Relaxed surfaces of K4PdP2S8 (P-1)

Miller indices refer to the conventional cell with roughly a = 6.5 Å, b = 7.0 Å, c = 9.1 Å, alpha = 87.7°, beta = 82.3°, gamma = 84.6°. A slab's termination, or an adsorbate's site, needn't be the most stable one. Unless it was free, the lattice is the bulk crystal's, which may come from another functional.

A (100) slab (8 K, 4 P, 2 Pd and 16 S atoms), relaxed in r2SCAN+rVV10:
30
Lattice="6.8124 0 0 0.2457 8.9344 0 0 0 25.9087" pbc="T T F"
S 0.193 1.983 7.758
K 2.008 4.794 8.227
K 5.199 8.379 8.152
S 5.603 5.07 8.259
S 3.721 2.303 8.504
P 5.54 3.108 8.736
S 2.048 7.981 8.95
Pd 0.638 0.911 9.804
S 6.29 2.742 10.668
P 2.708 7.596 10.902
S 4.533 8.37 11.245
S 2.614 5.627 11.324
K 6.195 5.789 11.404
K 3.123 2.391 11.675
S 1.26 8.747 11.854
S 0.848 2.837 14.055
K 5.552 0.259 14.234
K 2.725 5.795 14.505
S 6.307 5.957 14.585
S 4.387 3.214 14.664
P 6.213 3.988 15.007
S 2.631 8.842 15.241
Pd 1.224 1.738 16.105
S 6.873 3.603 16.959
P 3.381 8.476 17.173
S 4.954 0.347 17.405
S 3.318 6.514 17.65
K 6.912 6.79 17.682
K 3.722 3.205 17.757
S 1.669 0.666 18.15

A (101) slab (8 K, 4 P, 2 Pd and 16 S atoms), relaxed in r2SCAN+rVV10:
30
Lattice="6.8124 0 0 -0.3751 10.1882 0 0 0 25.8191" pbc="T T F"
K 5.093 3.903 8.121
S 1.943 3.052 8.293
S 2.018 9.877 8.553
K 5.587 9.555 8.916
S 0.432 6.109 9.291
P 2.555 1.448 9.492
S 3.956 6.001 10.044
S 4.419 1.733 10.242
Pd 0.829 3.944 10.155
P 5.794 6.342 10.775
S 1.152 1.786 11
K 2.294 8.241 11.295
S 5.918 8.137 11.694
S 6.457 4.779 11.999
K 3.309 3.92 12.474
K 5.857 0.818 13.346
S 2.334 10.147 13.82
S 2.873 6.789 14.126
K 6.497 6.685 14.524
S 1.202 2.952 14.819
P 2.997 8.584 15.044
S 4.747 3.004 15.577
Pd 1.525 0.794 15.664
S 4.835 8.925 15.775
P 6.611 3.29 16.328
S 1.547 8.817 16.528
K 3.204 5.371 16.903
S -0.04 5.049 17.266
S 0.411 1.685 17.526
K 4.073 0.835 17.698

A (-111) slab (12 K, 6 P, 3 Pd and 24 S atoms), relaxed in r2SCAN+rVV10 with the first 17 atoms held:
45
Lattice="9.7473 0 0 -4.1982 10.2625 0 0 0 26.7404" pbc="T T F"
S -2.207 6.284 11.363
S 2.561 6.212 11.579
S 2.994 2.802 11.703
K 7.774 3.281 12.691
P 2.615 4.567 12.749
S 0.542 10.217 12.847
S 8.135 0.096 12.853
K 5.095 7.514 13.124
Pd 4.552 2.234 13.37
K -0.188 7.216 13.616
S 0.97 4.372 13.887
S 4.364 4.514 13.894
K 1.33 1.186 14.05
P 2.291 10.164 13.991
S 6.111 1.665 15.037
S 2.345 8.518 15.162
S -2.634 8.446 15.377
S 7.639 3.887 7.77
S 8.201 0.489 7.949
P 7.755 2.277 8.923
K 3.175 1.021 9.042
S 5.873 8.018 8.965
S -0.492 8.185 9.162
K 0.191 5.213 9.483
Pd 5.551 10.242 9.621
K 5.165 4.973 9.737
S 6.112 2.069 10.112
S -0.261 2.239 10.143
P -2.206 7.951 10.197
K 2.382 9.235 10.317
S -2.631 9.668 11.294
S 7.537 5.062 15.446
K 2.524 5.495 16.423
P -2.635 6.779 16.543
S -0.382 2.229 16.597
S 2.993 2.398 16.629
K -0.259 9.757 17.004
Pd -0.645 4.488 17.12
K 4.715 9.517 17.257
S 5.398 6.545 17.578
K 5.929 3.446 17.698
P 1.35 2.191 17.817
S -0.967 6.712 17.776
S 0.904 3.979 18.791
S 1.465 0.581 18.971

A (1-10) slab (12 K, 6 P, 3 Pd and 24 S atoms), relaxed in r2SCAN+rVV10:
45
Lattice="8.9378 0 0 -1.0872 9.6865 0 0 0 28.4104" pbc="T T F"
K 3.894 5.408 7.842
S 7.108 4.66 8.183
S 0.94 6.805 8.48
S 7.3 1.275 8.582
P 6.575 2.977 9.317
S 4.57 2.95 9.644
K 1.302 2.055 9.795
Pd -0.169 5.16 9.753
S 3.918 7.685 9.928
K 7.127 8.134 10.039
P 1.953 7.36 10.225
S 7.628 3.569 11.035
S 1.069 8.915 11.152
S 1.572 5.586 11.269
K 4.797 0.723 11.942
K 4.632 5.212 11.957
S 7.872 0.329 12.729
S 1.793 2.374 12.93
S 7.185 6.644 12.901
P 6.378 8.26 13.787
K 1.184 7.381 14.042
S 4.403 8.069 14.138
Pd 0.713 0.727 14.205
S 4.873 3.071 14.272
K 8.092 3.76 14.369
P 2.898 2.88 14.624
S 2.09 4.496 15.509
S 7.483 8.767 15.48
S 2.491 1.125 15.681
K 5.566 0.731 16.468
K 4.643 5.928 16.453
S 7.703 5.554 17.142
S 8.207 2.226 17.259
S 1.648 7.571 17.376
P 7.323 3.78 18.186
K 2.149 3.006 18.372
S 5.358 3.455 18.483
K -0.964 9.086 18.615
Pd 0.507 5.98 18.658
S 4.705 8.19 18.766
P 2.701 8.164 19.094
S 3.063 0.179 19.828
S 8.335 4.335 19.93
S 2.168 6.48 20.227
K 5.382 5.732 20.568

A (100) slab (12 K, 6 P, 3 Pd and 24 S atoms), relaxed in r2SCAN+rVV10 with the first 15 atoms held:
45
Lattice="6.8124 0 0 0.2457 8.9344 0 0 0 32.1518" pbc="T T F"
S 0.796 2.824 14.023
K 5.562 0.245 14.228
K 2.668 5.758 14.522
S 6.23 5.931 14.55
S 4.333 3.17 14.715
P 6.158 3.963 14.998
S 2.67 8.863 15.221
Pd 1.242 1.766 16.076
S 6.871 3.604 16.931
P 3.383 8.504 17.154
S 4.963 0.362 17.437
S 3.311 6.536 17.602
K 6.873 6.709 17.629
K 3.734 3.287 17.923
S 1.687 0.708 18.129
S 0.193 1.979 7.763
K 2.008 4.792 8.232
K 5.2 8.376 8.158
S 5.6 5.066 8.255
S 3.719 2.299 8.505
P 5.537 3.105 8.735
S 2.049 7.979 8.955
Pd 0.639 0.909 9.809
S 6.286 2.741 10.667
P 2.711 7.594 10.906
S 4.535 8.371 11.245
S 2.614 5.625 11.329
K 6.196 5.791 11.388
K 3.123 2.39 11.68
S 1.263 8.745 11.859
S 1.466 3.722 20.293
K 6.172 1.142 20.472
K 3.345 6.676 20.764
S 6.927 6.842 20.823
S 5.006 4.096 20.907
P 6.831 4.873 21.246
S 3.01 0.792 21.484
Pd 1.845 2.623 22.343
S 0.68 4.488 23.197
P 3.759 0.427 23.416
S 5.577 1.233 23.647
S 3.941 7.4 23.897
K 0.722 7.675 23.92
K 4.341 4.09 23.994
S 2.29 1.553 24.389
